Relaxed structures: Im-3m Nb(110) on R-3m Ba3As2O8(01-12)

6 cells of Nb(110) on 1 of Ba3As2O8(01-12), with [1-1-1] along [2-1-10]; the film is strained by +0.8% and −3.2% in the plane and +1.9% along its normal. The learned potential PET-MAD placed the film on the substrate, for up to three pairs of terminations. DFT then relaxed up to 6 Å on each side of the interface, with the rest of the substrate held and the rest of the film rigid, and the same atoms of each slab alone.

The strained slab of Im-3m Nb(110) alone (Nb30), relaxed in r2SCAN+rVV10:
30
Lattice="5.7519 0 0 0 7.8091 0 0 0 22.4" pbc="T T F"
Nb 1.99 0.591 6.562
Nb 4.866 0.591 6.562
Nb 0.073 3.194 6.562
Nb 2.949 3.194 6.562
Nb 1.032 5.797 6.562
Nb 3.908 5.797 6.562
Nb 1.033 1.893 8.823
Nb 3.909 1.893 8.823
Nb 1.992 4.496 8.823
Nb 4.868 4.496 8.823
Nb 0.075 7.099 8.823
Nb 2.951 7.099 8.823
Nb 1.992 0.589 11.197
Nb 4.868 0.589 11.197
Nb 0.075 3.192 11.197
Nb 2.951 3.192 11.197
Nb 1.034 5.795 11.197
Nb 3.909 5.795 11.197
Nb 1.034 1.893 13.575
Nb 3.91 1.893 13.575
Nb 1.992 4.496 13.575
Nb 4.868 4.496 13.575
Nb 0.075 7.099 13.575
Nb 2.951 7.099 13.575
Nb 1.991 0.59 15.838
Nb 4.867 0.59 15.838
Nb 0.074 3.193 15.838
Nb 2.95 3.193 15.838
Nb 1.032 5.796 15.838
Nb 3.909 5.796 15.838
